KZn4BiO3 (P-6m2)

This crystal was built from KZn4PO3 (P-6m2; itself a randomly generated crystal) by replacing P by Bi.

Method
Structure relaxed by PBE in the program VASP. Relaxed separately: the machine-learned potential MACE-MPA-0.

Computing times, on virtual CPUs of a shared server
Method | k-points | One run
PBE (VASP) | 5×5×6 | 2.1 min on 1 CPU
r2SCAN (VASP) | 5×5×6 | 7.7 min on 2 CPUs
MACE-MPA-0 | n/a | under 1 s on 1 CPU
One run is the wall time to compute the 9-atom cell from scratch, at fixed geometry with those k-points, plus any analysis of its bands, orbitals and charges, which differs between methods.

A machine-learned potential finds that this structure, once disturbed, distorts and gains at least 63 meV per atom.

Structure
The crystal is hexagonal (P-6m2). Its primitive cell in POSCAR format:
KZn4BiO3
1.0
6.5471 0 0
-3.2735 5.6699 0
0 0 4.7051
O Bi K Zn
3 1 1 4
Direct
0.5035 0.007 0
0.993 0.4965 0
0.5035 0.4965 0
0 0 0.5
0.6667 0.3333 0.5
0.8487 0.1513 0
0.3027 0.1513 0
0.8487 0.6973 0
0.3333 0.6667 0

Properties
Property | Method and value
Formation energy (eV/atom) | PBE gives −0.887, MACE-MPA-0 gives −1.002
Volume per atom (Å³) | PBE gives 19.41, MACE-MPA-0 gives 19.31
Bulk modulus (GPa) | MACE-MPA-0 gives 44

It has no band gap in PBE.

Stability
At 0 K, MACE-MPA-0 finds a vibration that is very soft or unstable.